Relaxed structures from a DFT study of an O vacancy in amorphous Ga2O3

They can include metastable forms and reference structures, such as a clean host or a free molecule. Learned potentials proposed many of the starting structures, and made any amorphous part.

A periodic cell (Ga72O107, charge +2), relaxed in HSE06:
179
Lattice="12.8758 0 0 0 12.8758 0 0 0 12.8758" pbc="T T T"
O 0.064 3.081 0.03
O 12.731 6.222 0.022
Ga 1.098 7.643 0.107
O 1.8 0.788 0.24
O 2.908 3.636 0.248
O 2.53 8.936 0.232
Ga 11.116 9.493 0.191
O 7.905 6.289 0.327
O 1.251 11.172 0.301
Ga 11.345 2.238 0.732
O 2.585 6.5 0.797
Ga 3.853 7.839 0.774
Ga 1.538 2.442 0.882
Ga 4.603 2.877 0.927
O 12.015 0.475 1.029
O 12.742 8.886 0.968
O 8.35 12.086 0.986
Ga 3.075 12.618 0.97
O 6.203 3.969 1.082
O 10.771 4.34 1.146
Ga 6.698 7.485 1.205
Ga 6.99 10.836 1.216
O 4.448 1.047 1.409
O 9.543 2.075 1.445
O 7.605 9.079 1.376
Ga 12.207 5.418 1.532
O 10.428 9.376 1.913
Ga 2.683 5.11 2.034
Ga 1.169 10.387 1.962
O 4.827 8.651 2.122
Ga 8.878 0.521 2.163
O 5.603 11.464 2.245
O 0.836 4.811 2.442
O 2.848 11.271 2.353
O 3.897 3.698 2.53
O 11.748 2.375 2.645
O 11.398 6.721 2.572
Ga 6.899 4.658 2.732
O 6.23 6.4 2.652
Ga 11.944 8.461 2.685
Ga 5.558 0.387 2.763
O 7.207 1.192 2.791
O 1.593 2.318 2.751
Ga 8.865 9.232 2.827
Ga 11.997 0.225 2.88
Ga 9.989 3.23 2.988
O 8.74 4.711 2.96
O 1.007 8.841 3.074
Ga 4.278 10.355 3.098
O 0.013 11.385 3.131
O 10.193 12.788 3.318
O 3.384 6.288 3.371
Ga 0.149 3.36 3.528
O 8.042 10.67 3.549
O 8.814 7.518 3.591
Ga 10.033 5.996 3.657
Ga 4.908 7.396 3.672
Ga 3.194 2.462 3.812
O 11.122 4.425 4.037
O 4.466 1.049 4.099
O 6.415 3.658 4.226
O 9.258 2.172 4.426
O 3.744 8.895 4.357
O 11.424 9.125 4.389
Ga 7.424 2.057 4.521
O 12.268 0.876 4.644
Ga 1.986 8.452 4.554
O 6.176 8.357 4.68
Ga 12.615 10.491 4.777
O 4.597 11.223 4.812
Ga 10.383 0.713 5.09
Ga 3.186 5.631 5.114
Ga 7.686 7.414 5.089
O 6.93 0.316 5.219
O 2.254 1.401 5.174
O 3.075 3.828 5.213
Ga 7.822 11.461 5.155
O 0.364 3.834 5.301
O 10.711 6.479 5.388
Ga 3.618 12.819 5.421
O 1.845 6.888 5.474
O 4.965 6.071 5.557
O 1.139 9.614 5.696
Ga 5.201 9.675 5.706
O 7.746 5.678 5.848
Ga 10.553 8.258 5.791
Ga 6.202 4.551 5.931
Ga 11.798 4.956 5.855
O 9.333 12.145 5.95
Ga 0.581 0.21 5.971
O 8.745 8.536 6.102
O 12.082 11.665 6.067
O 2.119 11.982 6.129
Ga 1.673 2.86 6.197
O 6.816 10.466 6.393
O 6.868 2.73 6.555
Ga 6.311 0.872 6.846
O 10.403 1.383 6.899
O 4.564 0.431 7.086
O 0.55 1.595 7.186
O 12.812 5.995 7.238
O 4.546 8.721 7.155
O 11.274 9.145 7.206
Ga 1.393 7.086 7.3
Ga 1.889 10.41 7.262
O 11.033 4.21 7.44
Ga 4.982 6.913 7.52
Ga 9.333 0.052 7.642
Ga 7.543 9.164 7.552
Ga 8.272 6.066 7.664
O 3.028 6.246 7.671
O 6.894 7.37 7.653
O 5.237 4.898 7.75
Ga 11.676 10.898 7.782
O 2.336 3.252 7.89
O 7.665 0.699 8.071
Ga 11.058 2.522 8.168
O 9.891 6.648 8.223
O 1.414 8.686 8.218
O 0.562 11.367 8.169
Ga 7.826 2.699 8.317
O 3.49 10.81 8.27
Ga 3.389 4.619 8.351
O 7.716 4.578 8.576
Ga 11.55 5.667 8.605
Ga 3.859 12.575 8.644
O 10.477 12.01 8.701
Ga 10.533 8.454 8.791
O 8.903 9.26 8.805
Ga 1.281 2.029 8.911
Ga 4.616 9.381 9.004
O 6.439 9.946 9.092
O 9.427 2.385 9.222
O 2.291 0.446 9.3
O 12.364 2.325 9.422
O 6.25 2.613 9.393
Ga 5.975 4.443 9.462
O 11.875 7.399 9.475
O 4.849 7.499 9.459
O 11.648 9.97 9.627
Ga 0.406 8.977 9.811
Ga 1.035 12.034 9.788
O 4.045 4.411 10.028
O 5.077 12.761 10.076
O 12.274 5 10.261
Ga 7.855 9.713 10.269
O 1.505 10.412 10.494
O 1.635 2.913 10.582
Ga 10.795 11.632 10.607
Ga 5.885 1.451 10.761
O 4.242 9.822 10.806
O 12.6 12.703 10.816
Ga 5.866 7.237 10.931
Ga 9.208 1.946 11.044
Ga 12.647 3.316 11.008
O 6.331 5.425 10.992
O 9.012 10.846 11.025
O 7.567 8.055 11.075
Ga 11.922 6.66 11.243
O 0.659 7.836 11.218
Ga 3.235 3.358 11.292
Ga 5.143 11.338 11.307
O 9.917 0.29 11.44
O 7.503 0.991 11.411
O 10.077 5.857 11.377
O 10.817 2.804 11.751
O 4.791 2.444 11.872
O 8.38 3.576 11.922
Ga 2.609 10.312 11.917
Ga 8.979 7.213 11.951
O 10.496 8.21 11.964
Ga 8.339 12.28 11.99
O 6.682 11.088 12.212
O 11.401 11.078 12.337
Ga 9.983 4.358 12.365
Ga 7.08 4.69 12.505
O 3.773 11.66 12.471
Ga 12.819 12.33 12.62
O 5.375 7.416 12.721

A periodic cell (Ga72O107, charge +2), relaxed in r2SCAN:
179
Lattice="12.8758 0 0 0 12.8758 0 0 0 12.8758" pbc="T T T"
O 1.691 0.658 0.121
Ga 11.052 1.706 0.14
O 2.829 3.421 0.146
Ga 1.145 7.549 0.127
Ga 11.039 9.467 0.155
O 7.897 6.262 0.315
O 2.54 8.855 0.261
O 1.23 10.96 0.333
Ga 1.362 2.373 0.697
O 12.562 8.556 0.797
Ga 4.625 3.094 0.91
O 2.61 6.455 0.939
Ga 3.879 7.824 0.874
O 11.988 0.34 1.08
O 8.417 12.117 1.051
O 4.607 1.214 1.181
O 10.705 4.354 1.216
Ga 6.724 7.421 1.211
Ga 7.062 10.799 1.194
O 6.169 4.162 1.32
O 7.637 9.032 1.374
O 9.868 1.929 1.641
Ga 12.197 5.39 1.552
O 10.461 9.405 1.938
Ga 1.465 10.607 2.092
O 4.84 8.679 2.208
O 5.702 11.483 2.21
Ga 8.865 0.512 2.305
Ga 2.606 5.186 2.281
Ga 5.596 0.418 2.545
O 0.933 2.042 2.486
O 3.673 3.636 2.534
O 0.8 4.696 2.473
O 11.43 6.712 2.609
Ga 11.999 8.481 2.608
O 2.972 11.309 2.703
Ga 12.723 0.51 2.767
O 7.229 1.262 2.798
Ga 9.836 3.415 2.784
O 6.26 6.535 2.789
Ga 8.882 9.129 2.823
Ga 6.848 4.793 2.893
O 8.697 4.866 2.985
O 1.001 8.982 2.999
Ga 4.421 10.374 3.156
O 0.2 11.614 3.206
O 3.388 6.318 3.545
Ga 0.039 3.296 3.615
O 8.079 10.547 3.575
Ga 10.012 6.062 3.659
O 8.829 7.522 3.728
O 11.229 4.208 3.835
Ga 4.955 7.47 3.824
O 9.789 12.762 3.849
O 4.935 1.125 4.141
O 12.028 1.557 4.143
Ga 3.94 2.74 4.13
O 6.125 3.703 4.236
O 9.084 2.485 4.318
O 11.543 9.166 4.372
Ga 1.995 8.545 4.5
O 3.778 8.915 4.486
Ga 7.251 2.017 4.657
Ga 12.681 10.595 4.73
O 6.262 8.531 4.774
Ga 8.564 11.722 4.811
Ga 10.391 1.324 4.917
O 4.771 11.268 4.867
O 2.651 1.558 4.978
O 7.355 0.199 5.303
O 0.526 3.917 5.306
O 10.84 6.402 5.335
Ga 7.649 7.467 5.337
Ga 3.768 12.859 5.347
O 3.324 3.977 5.416
Ga 3.207 5.814 5.382
O 1.696 6.997 5.428
O 5.059 6.254 5.587
Ga 10.718 8.222 5.738
O 1.171 9.713 5.695
O 7.841 5.629 5.8
Ga 5.243 9.726 5.832
Ga 11.949 4.964 5.893
Ga 6.26 4.564 5.99
O 8.936 8.634 6.025
O 12.061 11.793 5.997
Ga 1.844 2.814 6.092
O 2.304 12.003 6.176
O 6.962 2.818 6.419
O 9.218 11.353 6.547
Ga 0.697 12.757 6.582
O 10.313 1.306 6.763
O 6.625 10.659 6.8
Ga 6.476 12.547 6.855
O 4.732 0.245 7.032
O 0.617 1.603 7.015
O 4.49 8.737 7.215
O 11.324 9.097 7.238
Ga 8.218 9.826 7.221
O 12.774 6.037 7.267
Ga 1.358 7.125 7.269
Ga 2.042 10.329 7.28
O 11.013 4.183 7.365
O 2.951 6.138 7.439
O 7.042 7.422 7.428
Ga 5.204 6.989 7.49
O 5.276 4.948 7.733
Ga 8.254 6 7.689
Ga 11.651 10.871 7.743
Ga 9.366 12.85 7.717
O 2.389 3.191 7.832
O 7.644 0.495 8.033
Ga 10.891 2.504 8.115
O 0.589 11.434 8.062
Ga 7.606 2.498 8.154
O 9.873 6.658 8.244
O 1.422 8.691 8.233
Ga 3.435 4.593 8.277
O 3.482 10.794 8.396
O 7.734 4.482 8.556
Ga 11.479 5.673 8.572
Ga 3.932 12.596 8.647
O 10.723 12.177 8.728
Ga 1.262 2.068 8.843
O 8.929 9.388 8.843
Ga 10.51 8.442 8.861
O 2.239 0.426 9.125
O 9.278 2.223 9.096
Ga 4.635 9.338 9.065
O 12.279 2.221 9.267
O 6.169 2.587 9.363
O 4.927 7.451 9.383
Ga 5.997 4.434 9.476
O 11.871 7.412 9.537
O 11.703 9.987 9.604
O 6.284 10.2 9.602
Ga 1.071 12.023 9.789
Ga 0.436 8.922 9.862
O 5.238 12.661 9.942
O 4.018 4.374 9.98
O 12.252 4.937 10.118
Ga 7.927 9.819 10.391
O 1.51 2.982 10.477
O 1.48 10.401 10.529
Ga 10.919 11.54 10.588
Ga 5.702 1.515 10.812
O 9.029 11.271 10.781
O 12.616 12.676 10.839
Ga 12.525 3.234 10.867
O 6.435 5.514 10.903
Ga 5.85 7.274 10.949
O 4.167 9.594 10.899
Ga 8.995 2.126 10.984
O 7.512 8.113 11.032
Ga 5.327 11.117 11.066
O 3.855 1.459 11.247
Ga 3.219 3.216 11.185
Ga 12.135 6.46 11.205
O 0.778 7.686 11.188
O 7.425 1.045 11.363
O 10.662 3.049 11.477
O 10.262 6.078 11.63
O 9.955 8.732 11.801
O 9.927 0.676 11.862
O 5.431 3.196 12.035
O 8.343 3.631 12.042
Ga 8.892 7.293 11.996
Ga 2.674 10.258 11.957
Ga 8.332 12.43 12.05
O 6.813 11.073 12.214
O 11.41 11.085 12.344
O 3.928 11.612 12.334
Ga 6.781 4.499 12.447
Ga 9.924 4.479 12.43
O 12.672 2.748 12.716
Ga 0.063 12.241 12.662
Ga 3.47 0.419 12.754
O 5.359 7.359 12.77
O 0.024 5.961 12.861

A periodic cell (Ga72O107, charge +2), relaxed in HSE06:
179
Lattice="12.8758 0 0 0 12.8758 0 0 0 12.8758" pbc="T T T"
O 1.693 0.657 0.117
Ga 11.047 1.701 0.134
O 2.827 3.405 0.139
Ga 1.141 7.555 0.128
O 2.544 8.845 0.234
Ga 11.046 9.466 0.177
O 7.897 6.276 0.307
O 1.234 10.963 0.345
Ga 1.354 2.365 0.687
O 12.574 8.567 0.819
Ga 4.623 3.09 0.905
Ga 3.879 7.828 0.866
O 2.609 6.465 0.953
O 11.994 0.343 1.075
O 8.399 12.135 1.054
O 4.601 1.215 1.181
O 10.707 4.361 1.196
Ga 6.729 7.427 1.203
Ga 7.055 10.809 1.197
O 6.159 4.173 1.313
O 7.625 9.042 1.389
O 9.863 1.937 1.632
Ga 12.193 5.393 1.559
O 10.461 9.397 1.952
Ga 1.461 10.616 2.104
O 4.823 8.679 2.21
O 5.703 11.487 2.224
Ga 8.847 0.535 2.298
Ga 2.604 5.195 2.291
Ga 5.585 0.422 2.55
O 0.919 2.051 2.477
O 3.664 3.636 2.528
O 0.801 4.703 2.477
O 11.433 6.715 2.614
Ga 12.002 8.48 2.62
O 2.972 11.298 2.713
Ga 12.718 0.516 2.763
O 7.212 1.272 2.804
Ga 9.838 3.429 2.762
O 6.263 6.542 2.778
Ga 8.877 9.129 2.828
Ga 6.853 4.801 2.881
O 8.703 4.878 2.972
O 1.001 8.997 3.02
Ga 4.421 10.372 3.163
O 0.203 11.626 3.216
Ga 0.028 3.303 3.609
O 3.403 6.31 3.554
O 8.086 10.547 3.584
Ga 10.016 6.064 3.659
O 8.843 7.529 3.747
O 11.227 4.211 3.799
Ga 4.958 7.472 3.815
O 9.767 12.787 3.842
O 4.879 1.117 4.125
O 12.019 1.561 4.129
Ga 3.868 2.711 4.111
O 6.167 3.715 4.234
O 9.089 2.498 4.304
O 11.555 9.166 4.38
Ga 2.005 8.546 4.509
O 3.785 8.907 4.49
Ga 7.265 2.047 4.655
Ga 12.694 10.591 4.732
O 6.262 8.514 4.785
Ga 8.547 11.747 4.797
Ga 10.388 1.34 4.908
O 4.765 11.255 4.876
O 2.614 1.548 4.988
O 7.336 0.218 5.29
O 0.498 3.907 5.31
O 10.855 6.402 5.332
O 3.297 3.969 5.394
Ga 3.224 5.808 5.386
O 1.72 7 5.438
Ga 7.654 7.465 5.353
Ga 3.763 12.849 5.351
O 5.071 6.235 5.598
Ga 10.715 8.222 5.73
O 1.184 9.716 5.699
O 7.854 5.632 5.81
Ga 5.255 9.719 5.837
Ga 11.961 4.979 5.916
Ga 6.273 4.571 5.983
O 8.939 8.631 6.035
O 12.078 11.781 6.005
Ga 1.825 2.817 6.098
O 2.304 12 6.185
O 6.972 2.831 6.421
O 9.211 11.376 6.525
Ga 0.703 12.752 6.588
O 10.32 1.316 6.755
O 6.637 10.667 6.797
Ga 6.478 12.555 6.846
O 4.731 0.233 7.032
O 0.622 1.593 7.024
O 4.517 8.731 7.224
O 11.316 9.101 7.232
Ga 8.24 9.852 7.205
O 12.784 6.043 7.28
Ga 1.375 7.12 7.274
Ga 2.037 10.328 7.288
O 11.027 4.19 7.377
O 2.955 6.127 7.443
O 7.05 7.401 7.43
Ga 5.218 6.983 7.5
O 5.275 4.946 7.742
Ga 8.26 5.991 7.695
Ga 11.657 10.867 7.745
Ga 9.375 12.859 7.703
O 2.382 3.195 7.83
O 7.654 0.502 8.012
Ga 10.888 2.511 8.117
O 0.59 11.431 8.067
Ga 7.604 2.503 8.154
O 9.879 6.651 8.244
O 1.418 8.686 8.234
Ga 3.439 4.585 8.281
O 3.483 10.785 8.388
O 7.73 4.481 8.562
Ga 11.488 5.679 8.583
Ga 3.927 12.585 8.644
O 10.705 12.152 8.723
Ga 1.265 2.063 8.841
Ga 10.51 8.434 8.842
O 8.935 9.393 8.829
O 2.235 0.417 9.127
O 9.277 2.226 9.091
Ga 4.646 9.336 9.07
O 12.28 2.225 9.259
O 6.17 2.586 9.362
O 4.946 7.455 9.392
Ga 5.995 4.429 9.477
O 11.862 7.412 9.54
O 11.708 9.979 9.598
O 6.286 10.204 9.611
Ga 1.068 12.016 9.792
Ga 0.436 8.918 9.863
O 5.224 12.659 9.943
O 4.014 4.358 9.981
O 12.254 4.939 10.127
Ga 7.928 9.813 10.371
O 1.506 2.974 10.471
O 1.478 10.4 10.533
Ga 10.919 11.51 10.589
Ga 5.703 1.514 10.806
O 9.032 11.249 10.803
O 12.609 12.653 10.84
Ga 12.522 3.231 10.859
O 6.421 5.5 10.912
O 4.165 9.614 10.889
Ga 8.994 2.119 10.98
Ga 5.87 7.266 10.953
O 7.531 8.109 11.022
Ga 5.326 11.123 11.069
O 3.861 1.46 11.249
Ga 3.209 3.206 11.181
Ga 12.128 6.461 11.211
O 0.758 7.689 11.192
O 7.426 1.037 11.346
O 10.662 3.039 11.468
O 10.258 6.067 11.614
O 9.98 8.71 11.832
O 9.913 0.68 11.87
O 5.443 3.176 12.041
O 8.348 3.627 12.037
Ga 8.904 7.289 11.996
Ga 2.677 10.262 11.954
Ga 8.325 12.427 12.05
O 6.801 11.091 12.226
O 11.413 11.074 12.348
O 3.92 11.618 12.331
Ga 6.782 4.479 12.444
Ga 9.93 4.472 12.412
O 12.667 2.737 12.703
Ga 0.059 12.23 12.663
Ga 3.47 0.423 12.751
O 5.365 7.382 12.766
O 0.012 5.98 12.872

A periodic cell (Ga72O107, charge +2), relaxed in r2SCAN:
179
Lattice="12.8758 0 0 0 12.8758 0 0 0 12.8758" pbc="T T T"
O 1.712 0.651 0.043
O 12.851 5.96 0.01
Ga 1.109 7.546 0.144
Ga 11.019 1.702 0.153
Ga 11.006 9.463 0.173
O 2.732 3.417 0.256
O 7.82 6.258 0.347
O 2.512 8.863 0.285
O 1.208 10.958 0.337
Ga 1.327 2.325 0.701
O 12.534 8.561 0.81
O 2.564 6.448 0.927
Ga 3.844 7.8 0.854
Ga 4.624 3.161 1.021
O 11.986 0.334 1.079
O 8.399 12.103 1.059
O 4.619 1.256 1.185
O 10.656 4.341 1.233
Ga 6.645 7.446 1.246
Ga 7.038 10.795 1.195
O 6.378 3.927 1.409
O 7.612 9.028 1.381
Ga 12.16 5.36 1.571
O 9.867 1.904 1.679
O 10.435 9.397 1.957
Ga 1.442 10.57 2.089
O 4.854 8.632 2.18
O 5.669 11.475 2.198
Ga 8.864 0.481 2.329
Ga 2.56 5.162 2.256
Ga 5.583 0.418 2.54
O 0.916 1.998 2.497
O 0.767 4.668 2.486
O 3.706 3.688 2.608
O 11.408 6.696 2.626
Ga 11.972 8.465 2.62
O 2.95 11.267 2.7
Ga 12.697 0.48 2.782
O 7.231 1.207 2.842
Ga 9.83 3.399 2.815
O 6.205 6.469 2.781
Ga 8.853 9.126 2.835
Ga 6.867 4.753 2.932
O 0.975 8.951 3
O 8.709 4.855 3.059
Ga 4.407 10.346 3.147
O 0.176 11.582 3.205
O 3.318 6.32 3.532
Ga 0.04 3.259 3.632
O 8.055 10.546 3.588
Ga 9.994 6.067 3.684
O 8.798 7.516 3.731
Ga 4.927 7.426 3.834
O 11.239 4.172 3.861
O 9.79 12.733 3.875
O 4.921 1.106 4.145
O 12.034 1.516 4.181
Ga 3.963 2.746 4.181
O 9.085 2.456 4.344
O 6.105 3.673 4.281
O 11.524 9.149 4.386
Ga 1.981 8.512 4.488
O 3.763 8.895 4.455
Ga 7.255 1.982 4.676
Ga 12.662 10.578 4.734
O 6.247 8.523 4.755
Ga 8.558 11.701 4.837
Ga 10.392 1.297 4.946
O 4.747 11.248 4.859
O 2.648 1.553 4.993
O 7.358 0.177 5.343
O 0.528 3.891 5.323
Ga 7.628 7.464 5.338
Ga 3.751 12.841 5.33
Ga 3.176 5.798 5.366
O 10.827 6.384 5.355
O 1.665 6.984 5.438
O 3.32 3.967 5.465
O 5.023 6.267 5.559
O 1.169 9.705 5.678
O 7.825 5.624 5.799
Ga 10.706 8.203 5.755
Ga 5.231 9.711 5.821
Ga 11.937 4.929 5.9
Ga 6.272 4.531 6.009
O 8.923 8.623 6.029
O 12.049 11.777 6.006
Ga 1.827 2.784 6.122
O 2.297 12.01 6.222
O 6.984 2.787 6.432
O 9.205 11.332 6.579
Ga 0.674 12.754 6.602
O 10.316 1.284 6.795
O 6.605 10.642 6.81
Ga 6.467 12.531 6.882
O 4.717 0.228 7.016
O 0.61 1.59 7.07
O 4.474 8.723 7.201
Ga 8.194 9.8 7.237
O 12.765 6.004 7.281
Ga 1.345 7.095 7.279
O 11.312 9.083 7.251
Ga 1.995 10.292 7.277
O 11.018 4.148 7.388
O 2.952 6.129 7.43
O 7.027 7.419 7.417
Ga 5.183 6.977 7.464
O 5.299 4.939 7.692
Ga 8.246 5.999 7.681
Ga 11.624 10.86 7.748
Ga 9.346 12.84 7.745
O 2.41 3.156 7.85
O 7.622 0.479 8.077
O 0.566 11.418 8.074
Ga 7.649 2.514 8.153
Ga 10.933 2.47 8.152
Ga 3.455 4.573 8.236
O 9.868 6.643 8.235
O 1.385 8.664 8.238
O 3.431 10.736 8.39
O 7.743 4.469 8.532
Ga 11.47 5.649 8.586
Ga 3.843 12.534 8.56
O 10.709 12.162 8.745
Ga 1.314 2.087 8.93
Ga 10.492 8.422 8.867
O 8.906 9.362 8.859
O 9.294 2.2 9.111
Ga 4.605 9.304 9.064
O 2.234 0.41 9.189
O 12.322 2.229 9.323
O 6.207 2.596 9.373
O 4.91 7.432 9.367
Ga 6.009 4.453 9.477
O 11.842 7.391 9.556
O 11.678 9.965 9.615
O 6.257 10.161 9.614
Ga 1.038 12.006 9.802
O 5.167 12.555 9.846
O 4.062 4.409 9.92
Ga 0.412 8.901 9.876
O 12.231 4.931 10.15
Ga 7.91 9.808 10.406
O 1.45 10.385 10.539
Ga 5.733 1.297 10.572
O 1.588 3.021 10.553
Ga 10.901 11.508 10.595
O 6.556 5.551 10.845
O 9.006 11.265 10.787
O 12.579 12.659 10.843
Ga 12.56 3.25 10.914
Ga 5.835 7.25 10.934
O 4.123 9.563 10.907
Ga 8.962 2.141 10.998
O 7.474 8.132 11.079
Ga 5.292 11.057 11.07
Ga 12.086 6.454 11.234
O 0.743 7.674 11.207
O 7.383 1.024 11.345
O 4.059 1.588 11.31
Ga 3.343 3.367 11.309
O 10.631 3.049 11.495
O 10.209 6.065 11.659
O 9.921 8.714 11.829
O 9.873 0.688 11.89
O 8.263 3.635 12.03
Ga 8.843 7.281 12.02
Ga 2.642 10.269 11.973
Ga 8.314 12.424 12.06
O 5.079 3.785 12.217
O 6.781 11.076 12.214
O 3.9 11.648 12.28
Ga 9.864 4.457 12.443
O 11.381 11.078 12.358
Ga 6.747 4.608 12.517
Ga 3.511 0.48 12.719
O 12.634 2.726 12.737
Ga 0.048 12.237 12.66
O 5.32 7.317 12.754

A periodic cell (Ga72O107, charge +2), relaxed in HSE06:
179
Lattice="12.8758 0 0 0 12.8758 0 0 0 12.8758" pbc="T T T"
O 1.715 0.647 0.038
O 12.833 5.98 0.022
Ga 11.014 1.693 0.142
Ga 1.103 7.551 0.145
O 2.728 3.394 0.246
Ga 11.012 9.46 0.196
O 7.808 6.266 0.336
O 2.514 8.854 0.259
O 1.212 10.96 0.351
Ga 1.318 2.314 0.69
Ga 3.842 7.802 0.849
O 12.546 8.572 0.835
O 2.559 6.457 0.942
Ga 4.615 3.163 1.02
O 11.99 0.334 1.073
O 8.383 12.117 1.061
O 4.616 1.26 1.185
O 10.652 4.349 1.206
Ga 6.642 7.45 1.239
Ga 7.034 10.802 1.202
O 6.369 3.937 1.407
O 7.6 9.033 1.397
Ga 12.15 5.362 1.578
O 9.86 1.91 1.663
O 10.435 9.389 1.973
Ga 1.437 10.579 2.103
O 4.84 8.63 2.183
O 5.67 11.479 2.212
Ga 8.846 0.504 2.32
Ga 2.553 5.174 2.27
Ga 5.573 0.422 2.542
O 0.898 2.005 2.487
O 0.764 4.675 2.487
O 3.694 3.689 2.603
O 11.41 6.698 2.632
Ga 11.975 8.463 2.634
O 2.951 11.255 2.71
Ga 12.689 0.485 2.777
O 7.215 1.216 2.845
Ga 9.827 3.411 2.786
O 6.208 6.476 2.775
Ga 8.849 9.12 2.841
Ga 6.87 4.76 2.925
O 8.712 4.866 3.045
O 0.976 8.967 3.023
Ga 4.408 10.343 3.156
O 0.18 11.594 3.216
O 3.328 6.316 3.542
Ga 0.024 3.265 3.623
O 8.064 10.542 3.595
Ga 10.002 6.06 3.69
O 11.232 4.175 3.812
Ga 4.933 7.427 3.833
O 8.818 7.52 3.754
O 9.77 12.758 3.865
O 4.874 1.101 4.13
O 12.021 1.521 4.166
Ga 3.904 2.724 4.166
O 9.085 2.469 4.326
O 6.136 3.683 4.282
O 11.538 9.148 4.396
Ga 1.992 8.516 4.499
O 3.772 8.889 4.46
Ga 7.264 2.009 4.672
Ga 12.675 10.575 4.738
O 6.251 8.511 4.766
Ga 8.543 11.725 4.818
Ga 10.385 1.316 4.934
O 4.743 11.236 4.869
O 2.62 1.546 5.002
O 7.341 0.194 5.328
O 0.497 3.881 5.324
Ga 3.748 12.834 5.335
O 3.294 3.964 5.446
Ga 3.192 5.798 5.372
O 10.849 6.38 5.355
Ga 7.633 7.461 5.354
O 1.687 6.989 5.452
O 5.032 6.259 5.565
Ga 10.704 8.203 5.748
O 1.183 9.71 5.685
O 7.836 5.625 5.805
Ga 5.246 9.707 5.827
Ga 11.957 4.949 5.933
Ga 6.285 4.536 6.006
O 8.927 8.617 6.043
O 12.069 11.765 6.016
Ga 1.809 2.786 6.124
O 2.301 12.009 6.234
O 6.996 2.796 6.431
O 9.201 11.356 6.552
Ga 0.682 12.749 6.611
O 10.324 1.296 6.786
O 6.619 10.65 6.809
Ga 6.471 12.537 6.872
O 4.718 0.217 7.016
O 0.618 1.581 7.077
O 4.501 8.722 7.21
O 11.303 9.087 7.246
Ga 8.22 9.829 7.219
O 12.781 6.009 7.303
Ga 1.365 7.092 7.29
Ga 1.991 10.291 7.288
O 11.035 4.157 7.403
O 2.963 6.123 7.437
O 7.032 7.396 7.42
Ga 5.194 6.974 7.47
O 5.301 4.934 7.69
Ga 8.252 5.991 7.686
Ga 9.358 12.848 7.727
O 2.4 3.165 7.843
Ga 11.634 10.855 7.753
O 7.635 0.484 8.055
Ga 7.65 2.516 8.15
O 0.569 11.416 8.081
Ga 10.931 2.478 8.155
Ga 3.461 4.565 8.234
O 9.873 6.636 8.234
O 1.381 8.661 8.243
O 3.433 10.727 8.384
O 7.74 4.467 8.532
Ga 11.478 5.656 8.602
Ga 3.839 12.522 8.556
O 10.691 12.137 8.74
Ga 10.491 8.414 8.85
O 8.912 9.367 8.844
Ga 1.319 2.084 8.926
O 9.294 2.202 9.105
Ga 4.615 9.303 9.07
O 2.232 0.402 9.187
O 12.327 2.233 9.315
O 6.213 2.591 9.37
O 4.924 7.436 9.375
Ga 6.008 4.446 9.473
O 11.83 7.391 9.562
O 11.683 9.958 9.61
O 6.258 10.165 9.625
Ga 1.036 12.002 9.807
O 5.156 12.551 9.845
O 4.066 4.391 9.913
Ga 0.412 8.9 9.881
O 12.231 4.933 10.162
Ga 7.91 9.8 10.384
O 1.591 3.018 10.543
O 1.449 10.386 10.545
Ga 5.737 1.289 10.558
Ga 10.9 11.482 10.597
O 6.546 5.54 10.845
O 9.008 11.239 10.81
O 12.572 12.636 10.844
Ga 12.564 3.245 10.905
Ga 5.852 7.243 10.936
O 4.121 9.581 10.9
Ga 8.959 2.131 10.993
O 7.492 8.126 11.066
Ga 5.291 11.061 11.076
Ga 12.074 6.456 11.242
O 0.721 7.677 11.214
O 7.385 1.012 11.326
O 4.078 1.592 11.314
Ga 3.346 3.362 11.308
O 10.627 3.035 11.484
O 10.197 6.051 11.638
O 9.86 0.685 11.893
O 9.944 8.687 11.865
O 8.26 3.628 12.024
Ga 8.848 7.273 12.02
Ga 2.645 10.273 11.973
Ga 8.307 12.416 12.06
O 5.064 3.805 12.228
O 6.769 11.091 12.228
O 3.894 11.656 12.277
Ga 9.864 4.445 12.42
O 11.385 11.064 12.36
Ga 6.745 4.599 12.515
Ga 3.513 0.488 12.716
O 12.629 2.711 12.719
O 5.322 7.34 12.749
Ga 0.043 12.223 12.661
